Relaxed structures from a DFT study of these cases:
- tetrakis(dimethylamido)hafnium adsorbed on a full inhibitor layer of methanesulfonic acid (bound by MeSO3H + OH* → CH3SO3* + H2O; 3.4 per nm²), less one molecule per cell, on amorphous SiO2 with 4.1 OH per nm²
- the reaction O-H* + Hf(NMe2)4 → O-Hf(NMe2)3* + HNMe2 (Hf(NMe2)4 = tetrakis(dimethylamido)hafnium) at a full inhibitor layer of methanesulfonic acid (bound by MeSO3H + OH* → CH3SO3* + H2O; 3.4 per nm²) on amorphous SiO2 with 4.1 OH per nm²
- the reaction O-H* + Hf(NMe2)4 → O-Hf(NMe2)3* + HNMe2 (Hf(NMe2)4 = tetrakis(dimethylamido)hafnium) at a full inhibitor layer of methanesulfonic acid (bound by MeSO3H + OH* → CH3SO3* + H2O; 3.4 per nm²), less one molecule per cell, on amorphous SiO2 with 4.1 OH per nm²
- the reaction [CH3O3S]* + Hf(NMe2)4 → NMe2* + [CH3O3S]Hf(NMe2)3 (Hf(NMe2)4 = tetrakis(dimethylamido)hafnium) at a full inhibitor layer of methanesulfonic acid (bound by MeSO3H + OH* → CH3SO3* + H2O; 3.4 per nm²) on amorphous SiO2 with 4.1 OH per nm²
- tetrakis(dimethylamido)hafnium adsorbed on a full inhibitor layer of methanesulfonic acid (bound by MeSO3H + OH* → CH3SO3* + H2O; 3.4 per nm²) on amorphous SiO2 with 4.1 OH per nm²
- the reaction [CH3O3S]* + Hf(NMe2)4 → NMe2* + [CH3O3S]Hf(NMe2)3 (Hf(NMe2)4 = tetrakis(dimethylamido)hafnium) at a full inhibitor layer of methanesulfonic acid (bound by MeSO3H + OH* → CH3SO3* + H2O; 3.4 per nm²), less one molecule per cell, on amorphous SiO2 with 4.1 OH per nm²

They can include metastable forms and reference structures, such as a clean host or a free molecule. Learned potentials proposed many of the starting structures, and made any amorphous part.

A slab (C12H44HfN4O68S4Si29), relaxed in r2SCAN+rVV10 with the first 34 atoms held:
162
Lattice="12.0481 0 0 -0.1842 12.0409 0 0 0 30" pbc="T T F"
H 6.495 8.504 6
H 1.397 2.37 6.221
H 5.891 4.253 6.189
H 11.44 11.547 6.236
O 0.269 11.591 6.618
O 0.771 2.226 6.933
O 8.161 3.645 7.092
H 10.633 4.226 7.212
Si 6.606 3.958 7.436
Si 6.571 8.685 7.449
Si 0.771 0.764 7.654
O 7.192 10.182 7.744
H 2.94 4.14 7.884
Si 9.444 3.98 8.027
O 5.941 2.668 8.148
O 7.549 7.546 8.092
O 5.076 8.57 8.086
O 2.237 0.405 8.21
O 6.488 5.182 8.481
O 9.145 0.083 8.704
O 11.695 0.874 8.784
O 9.067 5.368 8.81
O 3.884 10.753 8.875
O 9.703 2.679 8.951
Si 7.654 6.183 8.968
Si 7.948 10.878 9.001
Si 3.326 0.06 9.346
Si 10.2 1.178 9.301
Si 4.285 9.267 9.312
O 8.806 9.659 9.647
O 2.968 8.441 9.835
O 6.863 11.426 10.101
O 5.329 9.28 10.562
O 2.308 11.819 10.685
Si 3.007 4.294 9.331
O 2.999 5.89 9.463
O 4.466 1.166 9.657
Si 5.355 2.516 9.656
O 4.379 3.749 9.988
O 1.803 3.589 10.159
O 7.323 6.448 10.527
Si 2.851 7.022 10.573
O 6.545 2.627 10.755
O 10.344 1.102 10.905
Si 9.19 9.484 11.221
O 1.412 6.799 11.29
O 10.676 10.007 11.502
O 11.732 3.284 11.562
O 4.138 7.023 11.576
Si 1.301 3.307 11.677
O 9.014 7.968 11.743
Si 7.089 11.491 11.713
O 9.037 3.177 11.76
Si 10.451 2.371 11.919
Si 4.976 8.394 11.91
Si 7.594 2.453 11.97
Si 7.681 7.077 11.964
Si 2.002 0.273 12.144
O 7.929 0.876 12.07
O 8.152 10.354 12.086
O 1.952 1.912 12.225
O 0.318 11.8 12.375
O 6.404 7.931 12.518
O 1.703 4.576 12.646
Si 1.176 6.121 12.746
O 5.828 11.324 12.709
Si 11.4 10.601 12.821
O 3.994 9.232 12.868
O 8.008 5.936 13.055
O 11.696 6.121 13.327
O 2.749 11.592 13.26
O 10.741 1.824 13.407
O 7.016 2.865 13.43
O 0.211 9.348 13.38
O 1.911 7.173 13.754
O 10.285 11.259 13.827
Si 3.376 10.264 13.962
Si 10.186 0.708 14.42
H 5.041 6.628 14.425
Si 1.128 8.485 14.399
Si 5.929 11.378 14.369
Si 8.583 5.593 14.511
O 9.17 4.105 14.553
O 6.108 0.878 14.825
O 8.688 1.152 14.795
Si 7.288 1.966 14.769
Si 11.324 6.465 14.882
O 2.318 9.45 14.886
O 4.579 10.698 14.93
O 7.262 10.674 14.904
O 9.731 6.635 15.009
H 7.247 9.718 15.078
H 9.579 3.854 15.414
O 0.065 7.775 15.418
C 4.981 6.757 15.505
O 7.233 8.099 15.478
O 7.332 5.687 15.614
O 11.867 5.144 15.726
O 11.058 0.84 15.818
H 4.421 7.654 15.771
H 4.549 5.887 15.997
O 7.128 2.926 16.092
S 6.606 6.976 16.119
O 0.135 10.823 16.051
H 0.773 2.713 16.391
H 9.419 10.501 16.41
H 2.409 6.64 16.761
S 11.38 11.737 16.81
O 10.274 3.739 16.92
S 11.5 4.484 17.12
C 0.785 3.364 17.261
H 1.706 3.936 17.333
C 9.872 10.966 17.285
H 7.032 10.483 17.404
O 5.28 2.385 17.621
S 6.707 2.39 17.551
O 6.615 6.911 17.552
H 2.614 8.194 17.593
H 4.645 11.169 17.583
H 3.659 4.605 17.737
H 9.211 11.72 17.709
O 7.44 1.181 17.791
C 2.534 7.114 17.756
O 0.09 0.38 17.922
H 10.131 10.21 18.025
O 11.514 5.474 18.145
H 0.612 2.773 18.159
H 6.847 4.622 18.303
H 1.6 6.925 18.303
H 8.424 3.756 18.37
H 7.615 9.15 18.417
C 6.921 9.996 18.382
C 7.352 3.688 18.541
N 3.69 6.61 18.455
N 5.561 9.56 18.613
C 4.643 10.683 18.568
C 3.611 5.187 18.676
H 3.622 10.357 18.782
H 7.245 10.731 19.135
H 2.679 4.9 19.191
H 4.446 4.838 19.292
H 8.269 7.109 19.34
H 4.911 11.455 19.305
Hf 5.107 7.737 19.427
H 7.14 3.404 19.571
H 8.385 5.646 20.321
C 7.98 6.672 20.297
N 6.545 6.688 20.477
H 2.193 7.149 20.635
N 3.883 8.344 20.933
H 8.5 7.227 21.093
C 2.567 7.904 21.327
H 1.847 8.737 21.345
H 5.404 9.667 21.538
H 6.503 4.981 21.736
C 6.192 6.039 21.727
C 4.406 9.34 21.847
H 5.113 6.073 21.893
H 3.765 10.235 21.886
H 2.568 7.466 22.339
H 6.676 6.519 22.591
H 4.487 8.951 22.874

A slab (C12H44HfN4O68S4Si29), relaxed in r2SCAN+rVV10 with the first 34 atoms held:
162
Lattice="12.0481 0 0 -0.1842 12.0409 0 0 0 30" pbc="T T F"
H 6.495 8.504 6
H 1.397 2.37 6.221
H 5.891 4.253 6.189
H 11.44 11.547 6.236
O 0.269 11.591 6.618
O 0.771 2.226 6.933
O 8.161 3.645 7.092
H 10.633 4.226 7.212
Si 6.606 3.958 7.436
Si 6.571 8.685 7.449
Si 0.771 0.764 7.654
O 7.192 10.182 7.744
H 2.94 4.14 7.884
Si 9.444 3.98 8.027
O 5.941 2.668 8.148
O 7.549 7.546 8.092
O 5.076 8.57 8.086
O 2.237 0.405 8.21
O 6.488 5.182 8.481
O 9.145 0.083 8.704
O 11.695 0.874 8.784
O 9.067 5.368 8.81
O 3.884 10.753 8.875
O 9.703 2.679 8.951
Si 7.654 6.183 8.968
Si 7.948 10.878 9.001
Si 3.326 0.06 9.346
Si 10.2 1.178 9.301
Si 4.285 9.267 9.312
O 8.806 9.659 9.647
O 2.968 8.441 9.835
O 6.863 11.426 10.101
O 5.329 9.28 10.562
O 2.308 11.819 10.685
Si 3.007 4.294 9.331
O 2.995 5.891 9.466
O 4.466 1.167 9.657
Si 5.355 2.517 9.656
O 4.379 3.75 9.988
O 1.804 3.586 10.158
O 7.321 6.449 10.526
Si 2.85 7.023 10.576
O 6.544 2.63 10.757
O 10.343 1.102 10.904
Si 9.192 9.484 11.222
O 1.411 6.801 11.295
O 10.677 10.008 11.508
O 11.733 3.286 11.555
O 4.139 7.023 11.576
Si 1.303 3.306 11.677
O 9.016 7.967 11.743
Si 7.089 11.491 11.714
O 9.038 3.18 11.755
Si 10.452 2.374 11.914
Si 4.977 8.394 11.912
Si 7.596 2.455 11.969
Si 7.682 7.076 11.964
Si 2.004 0.274 12.145
O 7.926 0.878 12.07
O 8.154 10.355 12.088
O 1.955 1.913 12.227
O 0.319 11.802 12.375
O 6.405 7.929 12.519
O 1.705 4.576 12.646
O 5.829 11.321 12.711
Si 1.177 6.12 12.751
Si 11.402 10.603 12.827
O 3.996 9.232 12.873
O 8.012 5.929 13.049
O 11.699 6.114 13.337
O 2.75 11.591 13.262
O 10.743 1.828 13.399
O 7.023 2.868 13.431
O 0.216 9.351 13.384
O 1.914 7.171 13.759
O 10.295 11.264 13.84
Si 3.378 10.264 13.966
Si 10.196 0.718 14.421
Si 1.132 8.485 14.401
Si 5.932 11.377 14.372
Si 8.583 5.597 14.509
H 4.961 6.596 14.519
O 9.182 4.112 14.559
O 6.113 0.88 14.82
O 8.695 1.152 14.797
Si 7.295 1.965 14.767
Si 11.319 6.47 14.887
O 2.321 9.449 14.892
O 4.579 10.703 14.935
O 7.264 10.674 14.911
O 9.724 6.65 15.002
H 7.246 9.718 15.086
H 9.569 3.864 15.429
O 0.066 7.779 15.42
O 7.179 8.089 15.461
O 7.327 5.68 15.605
C 4.953 6.71 15.602
O 11.841 5.148 15.748
O 11.076 0.88 15.81
H 4.391 7.593 15.907
O 7.137 2.921 16.095
H 4.565 5.827 16.106
S 6.603 6.96 16.137
O 0.16 10.868 16.07
H 9.457 10.546 16.483
H 0.789 2.809 16.724
S 11.418 11.801 16.819
O 10.236 3.791 16.979
H 2.431 6.569 17.009
S 11.418 4.603 17.179
C 9.919 11.039 17.338
H 7.046 10.434 17.419
S 6.697 2.371 17.544
C 0.728 3.557 17.511
O 5.27 2.377 17.599
H 1.624 4.17 17.569
O 6.679 6.905 17.569
H 4.617 11.033 17.655
H 9.259 11.802 17.748
O 7.416 1.153 17.778
O 0.146 0.475 17.902
H 3.729 4.526 17.898
H 2.665 8.109 17.854
C 2.61 7.026 18.003
O 11.333 5.69 18.097
H 10.191 10.306 18.097
H 6.877 4.599 18.303
H 8.424 3.69 18.408
C 6.986 9.976 18.416
H 0.523 3.068 18.462
H 7.702 9.149 18.45
C 7.348 3.65 18.553
N 3.81 6.527 18.626
H 1.71 6.819 18.603
N 5.648 9.515 18.717
C 4.691 10.605 18.664
C 3.756 5.101 18.84
H 3.699 10.257 18.962
H 7.319 10.744 19.132
H 8.421 7.067 19.264
H 4.977 11.425 19.34
H 2.869 4.805 19.426
H 4.636 4.754 19.387
Hf 5.262 7.678 19.523
H 7.101 3.372 19.577
H 8.577 5.575 20.192
C 8.181 6.604 20.221
N 6.758 6.624 20.483
H 2.562 6.85 20.95
H 8.749 7.131 21.004
N 4.1 8.261 21.093
H 5.452 9.808 21.543
C 2.9 7.65 21.61
H 6.78 4.902 21.72
C 6.472 5.961 21.741
H 2.08 8.38 21.707
H 5.404 5.995 21.968
C 4.554 9.336 21.952
H 3.787 10.119 22.058
H 7.005 6.429 22.584
H 3.058 7.219 22.613
H 4.794 8.978 22.966

A slab (C4H20O68S4Si29), relaxed in r2SCAN+rVV10 with the first 34 atoms held:
125
Lattice="12.0481 0 0 -0.1842 12.0409 0 0 0 27.5" pbc="T T F"
H 6.495 8.504 6
H 1.397 2.37 6.221
H 5.891 4.253 6.189
H 11.44 11.547 6.235
O 0.269 11.591 6.618
O 0.771 2.226 6.933
O 8.161 3.645 7.092
H 10.633 4.226 7.212
Si 6.606 3.958 7.436
Si 6.571 8.685 7.449
Si 0.771 0.764 7.654
O 7.192 10.182 7.743
H 2.94 4.14 7.884
Si 9.444 3.98 8.027
O 5.941 2.668 8.148
O 7.549 7.546 8.092
O 5.076 8.57 8.086
O 2.237 0.405 8.21
O 6.488 5.182 8.481
O 9.145 0.083 8.704
O 11.695 0.874 8.784
O 9.067 5.368 8.81
O 3.884 10.753 8.875
O 9.703 2.679 8.951
Si 7.654 6.183 8.968
Si 7.948 10.878 9
Si 3.326 0.06 9.347
Si 10.2 1.178 9.301
Si 4.285 9.267 9.312
O 8.806 9.659 9.647
O 2.968 8.441 9.835
O 6.863 11.426 10.101
O 5.329 9.28 10.562
O 2.308 11.819 10.685
Si 3.013 4.298 9.33
O 3.018 5.893 9.465
O 4.467 1.165 9.657
Si 5.356 2.514 9.656
O 4.38 3.746 9.99
O 1.804 3.602 10.158
O 7.332 6.433 10.531
Si 2.856 7.024 10.575
O 6.54 2.623 10.763
O 10.344 1.106 10.905
Si 9.197 9.475 11.216
O 1.41 6.799 11.278
O 11.727 3.297 11.545
O 10.683 10.004 11.484
O 4.134 7.031 11.588
Si 1.296 3.318 11.672
O 9.023 7.958 11.74
Si 7.097 11.478 11.717
O 9.032 3.179 11.759
Si 10.452 2.381 11.91
Si 4.974 8.404 11.919
Si 7.596 2.441 11.971
Si 7.681 7.079 11.963
Si 1.999 0.282 12.139
O 7.934 0.867 12.066
O 8.17 10.351 12.088
O 1.946 1.921 12.218
O 0.313 11.809 12.359
O 6.414 7.949 12.492
O 1.691 4.584 12.648
Si 1.163 6.132 12.736
O 5.861 11.295 12.741
Si 11.403 10.602 12.802
O 3.991 9.248 12.873
O 7.973 5.95 13.082
O 11.681 6.146 13.304
O 2.739 11.603 13.258
O 10.75 1.842 13.397
O 7.033 2.835 13.443
O 0.209 9.351 13.364
O 1.904 7.179 13.746
O 10.303 11.263 13.819
H 5.257 5.703 13.889
Si 3.364 10.276 13.966
Si 10.229 0.713 14.411
Si 1.121 8.493 14.389
Si 5.936 11.323 14.404
Si 8.566 5.628 14.541
O 9.189 4.148 14.577
O 8.723 1.116 14.808
Si 7.324 1.93 14.774
O 6.17 0.824 14.858
C 4.904 5.742 14.919
Si 11.309 6.489 14.861
O 2.293 9.47 14.882
O 4.542 10.73 14.946
H 3.972 6.303 14.975
O 9.719 6.689 14.992
O 7.199 10.509 14.976
H 7.042 9.566 15.149
H 4.788 4.743 15.339
O 6.318 7.903 15.341
H 9.593 3.892 15.435
O 0.065 7.783 15.408
O 11.854 5.154 15.683
O 7.379 5.728 15.685
O 11.128 0.867 15.785
S 6.084 6.601 15.903
O 7.174 2.916 16.078
O -0.014 10.754 16.212
H 0.906 2.815 16.452
H 9.231 10.743 16.485
S 11.307 11.794 16.875
O 10.344 3.752 16.969
S 11.542 4.551 17.118
C 0.877 3.492 17.302
O 5.743 6.481 17.281
C 9.714 11.207 17.345
O 5.156 2.704 17.449
H 1.775 4.102 17.372
S 6.568 2.494 17.507
H 9.304 0.001 17.714
O 7.094 1.204 17.842
O 0.044 0.465 17.955
O 11.542 5.593 18.089
H 9.878 10.47 18.13
H 0.715 2.919 18.213
H 6.949 4.701 18.201
H 8.397 3.647 18.41
C 7.317 3.725 18.51
H 7.001 3.504 19.529

A slab (C12H44HfN4O68S4Si29), relaxed in r2SCAN+rVV10 with the first 34 atoms held:
162
Lattice="12.0481 0 0 -0.1842 12.0409 0 0 0 30" pbc="T T F"
H 6.495 8.504 6
H 1.397 2.37 6.221
H 5.891 4.253 6.189
H 11.44 11.547 6.235
O 0.269 11.591 6.618
O 0.771 2.226 6.933
O 8.161 3.645 7.092
H 10.633 4.226 7.212
Si 6.606 3.958 7.436
Si 6.571 8.685 7.449
Si 0.771 0.764 7.654
O 7.192 10.182 7.744
H 2.94 4.14 7.884
Si 9.444 3.98 8.027
O 5.941 2.668 8.148
O 7.549 7.546 8.092
O 5.076 8.57 8.086
O 2.237 0.405 8.21
O 6.488 5.182 8.481
O 9.145 0.083 8.704
O 11.695 0.874 8.784
O 9.067 5.368 8.81
O 3.884 10.753 8.875
O 9.703 2.679 8.951
Si 7.654 6.183 8.968
Si 7.948 10.878 9.001
Si 3.326 0.06 9.346
Si 10.2 1.178 9.301
Si 4.285 9.267 9.312
O 8.806 9.659 9.647
O 2.968 8.441 9.835
O 6.863 11.426 10.101
O 5.329 9.28 10.562
O 2.308 11.819 10.685
Si 3.012 4.313 9.328
O 3.027 5.903 9.487
O 4.473 1.166 9.667
Si 5.353 2.523 9.652
O 4.369 3.746 9.991
O 1.795 3.616 10.144
O 7.332 6.456 10.523
Si 2.861 7.036 10.599
O 6.56 2.706 10.731
O 10.315 1.063 10.902
Si 9.258 9.495 11.196
O 1.414 6.792 11.303
O 11.744 3.249 11.532
O 10.753 9.998 11.452
O 4.138 7.058 11.613
Si 1.312 3.316 11.659
O 9.048 7.984 11.719
O 9.079 3.161 11.8
Si 7.108 11.446 11.753
Si 10.488 2.319 11.902
Si 7.59 2.476 11.944
Si 7.694 7.127 11.941
Si 4.982 8.435 11.941
O 7.826 0.898 12.038
Si 1.992 0.295 12.126
O 8.296 10.426 12.071
O 1.979 1.936 12.211
O 0.29 11.868 12.315
O 6.438 7.994 12.484
O 1.69 4.569 12.652
Si 1.163 6.115 12.76
Si 11.443 10.621 12.781
O 3.992 9.291 12.87
O 6.047 11.1 12.927
O 8 5.991 13.04
O 2.711 11.613 13.238
O 0.296 9.379 13.291
O 10.756 1.806 13.398
O 7.099 2.96 13.415
O 11.694 6.107 13.367
H 5.493 5.435 13.541
H 9.316 3.821 13.63
O 1.919 7.154 13.762
O 10.332 11.244 13.816
Si 3.352 10.308 13.966
Si 1.157 8.506 14.346
Si 10.181 0.678 14.408
O 9.377 4.256 14.49
C 5.034 5.328 14.521
Si 8.607 5.677 14.496
H 4.036 5.768 14.513
O 6.036 0.964 14.624
Si 5.927 11.367 14.596
O 8.651 1.081 14.663
Si 7.283 1.947 14.696
H 1.052 2.176 14.733
H 5.003 4.286 14.833
Si 11.312 6.536 14.908
O 2.327 9.445 14.881
O 9.718 6.762 14.979
O 4.448 10.844 14.968
O 6.009 7.617 15.33
O 0.055 7.88 15.364
O 0.616 11.513 15.445
O 7.412 5.635 15.609
S 5.943 6.243 15.726
O 6.896 10.819 15.707
C 1.199 2.026 15.801
O 10.909 0.906 15.865
O 11.864 5.317 15.883
H 2.253 1.87 16.029
O 7.193 2.907 16.024
S 0.366 0.555 16.285
H 0.786 2.842 16.388
H 7.911 9.033 16.353
H 10.292 9.253 16.423
H 4.857 1.18 16.503
H 9.456 10.808 16.657
H 3.349 0.429 17.044
H 9.767 2.95 17.026
H 2.401 5.154 16.954
O 5.478 5.867 17.019
H 1.911 6.889 17.022
H 3.988 9.488 16.982
C 9.627 9.819 17.082
H 9.129 7.191 17.284
N 8.329 9.157 17.274
C 4.311 0.852 17.385
O 7.776 1 17.417
H 4.083 7.78 17.437
S 7.533 2.419 17.515
S 0.117 5.432 17.464
C 1.813 5.906 17.477
O 0.367 0.415 17.698
C 9.057 3.241 17.795
H 8.865 4.314 17.785
C 4.177 8.808 17.812
H 7.481 7.369 17.948
C 8.466 7.823 17.873
Hf 6.527 10.716 17.874
H 4.079 1.744 17.988
O -0.012 4.103 17.969
O 11.356 6.484 17.992
H 10.122 9.945 18.044
N 4.855 11.913 18.146
O 6.522 2.934 18.368
N 5.484 9.039 18.389
H 2.116 5.95 18.522
H 3.379 8.96 18.558
H 9.413 2.926 18.774
H 8.896 7.894 18.87
H 3.076 11.308 19.139
H 5.613 7.157 19.354
C 4.1 11.642 19.363
C 5.668 8.233 19.577
N 7.521 11.133 19.628
H 8.843 9.502 19.809
H 6.578 0.851 19.942
H 4.198 0.511 19.976
H 6.632 8.436 20.044
H 4.585 10.878 19.973
H 4.888 8.448 20.327
C 8.618 10.455 20.279
H 9.541 11.059 20.272
C 7.425 0.313 20.363
H 8.296 0.992 20.356
H 8.383 10.251 21.336
H 7.207 0.096 21.42

A slab (C10H37HfN3O68S4Si29), relaxed in r2SCAN+rVV10 with the first 34 atoms held:
152
Lattice="12.0481 0 0 -0.1842 12.0409 0 0 0 30" pbc="T T F"
H 6.495 8.504 6
H 1.397 2.37 6.221
H 5.891 4.253 6.189
H 11.44 11.547 6.235
O 0.269 11.591 6.618
O 0.771 2.226 6.933
O 8.161 3.645 7.092
H 10.633 4.226 7.212
Si 6.606 3.958 7.436
Si 6.571 8.685 7.449
Si 0.771 0.764 7.654
O 7.192 10.182 7.744
H 2.94 4.14 7.884
Si 9.444 3.98 8.027
O 5.941 2.668 8.148
O 7.549 7.546 8.092
O 5.076 8.57 8.086
O 2.237 0.405 8.21
O 6.488 5.182 8.481
O 9.145 0.083 8.704
O 11.695 0.874 8.784
O 9.067 5.368 8.81
O 3.884 10.753 8.875
O 9.703 2.679 8.951
Si 7.654 6.183 8.968
Si 7.948 10.878 9.001
Si 3.326 0.06 9.346
Si 10.2 1.178 9.301
Si 4.285 9.267 9.312
O 8.806 9.659 9.647
O 2.968 8.441 9.835
O 6.863 11.426 10.101
O 5.329 9.28 10.562
O 2.308 11.819 10.685
Si 3.014 4.312 9.333
O 3.007 5.901 9.502
O 4.471 1.169 9.666
Si 5.357 2.521 9.656
O 4.38 3.752 9.99
O 1.807 3.607 10.157
O 7.32 6.464 10.515
Si 2.85 7.04 10.61
O 6.555 2.677 10.753
O 10.314 1.064 10.902
Si 9.248 9.496 11.201
O 1.403 6.804 11.321
O 11.738 3.239 11.52
O 10.732 10.025 11.462
O 4.136 7.056 11.613
Si 1.305 3.312 11.667
O 9.06 7.978 11.706
Si 7.108 11.446 11.733
O 9.071 3.154 11.828
Si 10.485 2.315 11.91
Si 7.699 7.131 11.929
Si 4.983 8.43 11.943
O 7.874 0.873 12.042
Si 7.594 2.444 11.963
Si 2.009 0.291 12.137
O 8.254 10.391 12.085
O 1.987 1.936 12.224
O 0.301 11.875 12.317
O 6.448 8.003 12.477
O 1.639 4.575 12.664
Si 1.11 6.124 12.772
Si 11.45 10.63 12.783
O 5.967 11.164 12.84
O 3.986 9.284 12.869
O 8.011 5.974 12.999
H 5.575 5.239 13.164
O 0.316 9.389 13.266
O 2.727 11.603 13.253
O 10.774 1.81 13.406
O 7.087 2.878 13.443
O 11.629 6.137 13.361
H 9.273 3.838 13.683
O 1.866 7.139 13.797
O 10.358 11.247 13.84
H 3.997 5.33 13.978
Si 3.354 10.284 13.983
C 5.037 5.023 14.082
H 5.104 3.973 14.349
Si 10.226 0.682 14.434
Si 1.128 8.51 14.355
Si 8.509 5.695 14.505
Si 5.944 11.312 14.507
O 9.269 4.264 14.55
O 8.697 1.078 14.699
Si 7.311 1.907 14.749
H 1.206 2.167 14.742
O 6.085 0.887 14.757
Si 11.229 6.575 14.899
O 2.316 9.43 14.895
O 9.63 6.762 15.013
O 4.488 10.792 14.976
O 5.446 7.38 15.095
O -0.033 7.93 15.344
S 5.634 6.002 15.422
O 7.047 10.621 15.398
O 0.671 11.518 15.439
O 7.211 5.718 15.497
C 1.325 2.01 15.812
O 10.99 0.933 15.873
O 11.838 5.365 15.86
H 2.369 1.813 16.058
O 7.21 2.891 16.062
S 0.443 0.565 16.282
H 0.94 2.843 16.395
H 9.434 9.217 16.535
O 5.096 5.449 16.622
H 9.804 3.014 16.983
H 4.975 0.594 17.055
H 2.276 5.629 17.126
H 10.731 10.291 17.082
H 1.475 7.236 17.294
O 7.9 0.982 17.397
C 9.895 9.667 17.425
S 7.613 2.39 17.532
S -0.054 5.45 17.457
Hf 7.044 10.446 17.464
O 0.46 0.425 17.696
C 1.523 6.211 17.655
C 9.114 3.256 17.786
H 8.894 4.323 17.824
H 4.718 7.389 17.76
H 4.437 9.135 17.752
O 0.026 4.094 17.904
O 10.958 6.307 17.945
N 6.456 8.577 18.002
H 10.322 8.842 18.014
C 4.773 0.266 18.078
H 6.995 6.533 18.138
H 3.593 11.831 18.082
C 5.035 8.337 18.202
N 8.92 10.428 18.179
O 6.619 2.848 18.436
H 8.314 7.686 18.421
N 5.61 11.399 18.546
C 7.249 7.509 18.575
H 4.712 1.168 18.701
H 9.518 2.918 18.739
H 1.729 6.197 18.724
H 10.262 11.758 19.117
H 4.788 8.297 19.275
C 9.463 11.047 19.365
H 7.075 7.42 19.66
C 5.426 11.065 19.942
H 8.68 11.59 19.9
H 9.887 10.301 20.053
H 4.423 10.656 20.137
H 6.156 10.313 20.261
H 5.55 11.948 20.585

A slab (C4H20O68S4Si29), relaxed in r2SCAN+rVV10 with the first 34 atoms held:
125
Lattice="12.0481 0 0 -0.1842 12.0409 0 0 0 27.5" pbc="T T F"
H 6.495 8.504 6
H 1.397 2.37 6.221
H 5.891 4.253 6.189
H 11.44 11.547 6.235
O 0.269 11.591 6.618
O 0.771 2.226 6.933
O 8.161 3.645 7.092
H 10.633 4.226 7.212
Si 6.606 3.958 7.436
Si 6.571 8.685 7.449
Si 0.771 0.764 7.654
O 7.192 10.182 7.743
H 2.94 4.14 7.884
Si 9.444 3.98 8.027
O 5.941 2.668 8.148
O 7.549 7.546 8.092
O 5.076 8.57 8.086
O 2.237 0.405 8.21
O 6.488 5.182 8.481
O 9.145 0.083 8.704
O 11.695 0.874 8.784
O 9.067 5.368 8.81
O 3.884 10.753 8.875
O 9.703 2.679 8.951
Si 7.654 6.183 8.968
Si 7.948 10.878 9
Si 3.326 0.06 9.347
Si 10.2 1.178 9.301
Si 4.285 9.267 9.312
O 8.806 9.659 9.647
O 2.968 8.441 9.835
O 6.863 11.426 10.101
O 5.329 9.28 10.562
O 2.308 11.819 10.685
Si 3.008 4.295 9.329
O 3.014 5.892 9.455
O 4.469 1.164 9.66
Si 5.356 2.516 9.656
O 4.373 3.743 9.989
O 1.796 3.603 10.155
O 7.336 6.443 10.531
Si 2.858 7.02 10.566
O 6.549 2.643 10.748
O 10.342 1.099 10.906
Si 9.189 9.484 11.219
O 1.411 6.799 11.269
O 10.675 10.02 11.483
O 11.732 3.278 11.566
O 4.136 7.025 11.578
Si 1.3 3.314 11.673
O 9.017 7.971 11.749
Si 7.088 11.488 11.716
O 9.043 3.173 11.77
Si 10.454 2.363 11.927
Si 4.977 8.394 11.913
Si 7.592 2.46 11.968
Si 7.687 7.071 11.974
Si 2.006 0.289 12.137
O 7.911 0.881 12.055
O 8.167 10.365 12.092
O 1.967 1.925 12.217
O 0.316 11.827 12.355
O 6.405 7.928 12.51
O 1.696 4.584 12.642
Si 1.174 6.128 12.725
O 5.846 11.291 12.732
Si 11.399 10.625 12.792
O 3.984 9.23 12.873
O 8.021 5.935 13.069
O 11.695 6.162 13.3
O 0.225 9.38 13.349
O 2.746 11.604 13.257
O 10.754 1.811 13.412
O 7.015 2.876 13.425
O 1.923 7.185 13.727
O 10.323 11.261 13.848
Si 3.376 10.277 13.956
Si 1.138 8.493 14.347
Si 10.17 0.711 14.428
H 4.984 6.499 14.445
Si 5.928 11.373 14.395
Si 8.587 5.601 14.536
O 9.21 4.121 14.588
O 8.656 1.128 14.736
O 6.079 0.887 14.798
Si 7.269 1.962 14.76
Si 11.328 6.497 14.859
O 2.281 9.492 14.881
O 4.564 10.702 14.94
O 9.74 6.658 15.009
O 7.24 10.674 14.988
H 7.215 9.713 15.147
O 0.066 7.823 15.381
O 7.123 8.061 15.377
H 9.611 3.884 15.453
C 4.947 6.611 15.528
O 7.354 5.674 15.643
O 11.926 5.19 15.684
O 11.023 0.83 15.837
H 4.327 7.462 15.809
H 4.615 5.694 16.012
O 7.181 2.902 16.087
S 6.564 6.956 16.118
H 9.508 10.459 16.535
H 0.995 2.907 16.617
H 11.273 10.321 16.883
O 10.404 3.833 17.007
O 5.13 3.778 17.082
S 11.582 4.655 17.144
C 10.317 10.718 17.218
S 10.608 0.436 17.333
S 6.217 2.884 17.369
C 0.933 3.637 17.421
H 1.82 4.265 17.467
O 6.578 6.985 17.54
O 9.312 0.966 17.615
O 5.934 1.536 17.735
O 11.73 0.804 18.136
O 11.548 5.756 18.05
H 7.543 4.63 18.198
H 10.088 10.357 18.219
H 0.759 3.123 18.364
C 7.316 3.618 18.524
H 8.206 2.995 18.575
H 6.788 3.632 19.476
